Relaxed structures: Im-3m Fe(111) on P63/mmc InSe(0001)

1 cell of Fe(111) on 1 of InSe(0001), with [1-10] along [11-20]; the film is strained by −0.3% and −0.3% in the plane and +0.3% along its normal. The learned potential PET-MAD placed the film on the substrate, for up to three pairs of terminations. DFT then relaxed up to 6 Å on each side of the interface, with the rest of the substrate held and the rest of the film rigid, and the same atoms of each slab alone.

The strained slab of Im-3m Fe(111) alone (Fe14), relaxed in r2SCAN+rVV10:
14
Lattice="4.0256 0 0 -2.0128 3.4863 0 0 0 24" pbc="T T F"
Fe 2.042 1.073 6.76
Fe 2.039 3.399 7.54
Fe 0.025 2.237 8.19
Fe 2.036 1.076 9.126
Fe 2.035 3.401 9.955
Fe 0.022 2.239 10.763
Fe 2.034 1.077 11.607
Fe 2.033 3.402 12.413
Fe 0.02 2.24 13.24
Fe 2.033 1.078 14.067
Fe 2.033 3.402 14.894
Fe 0.02 2.24 15.721
Fe 2.033 1.078 16.547
Fe 2.033 3.402 17.374
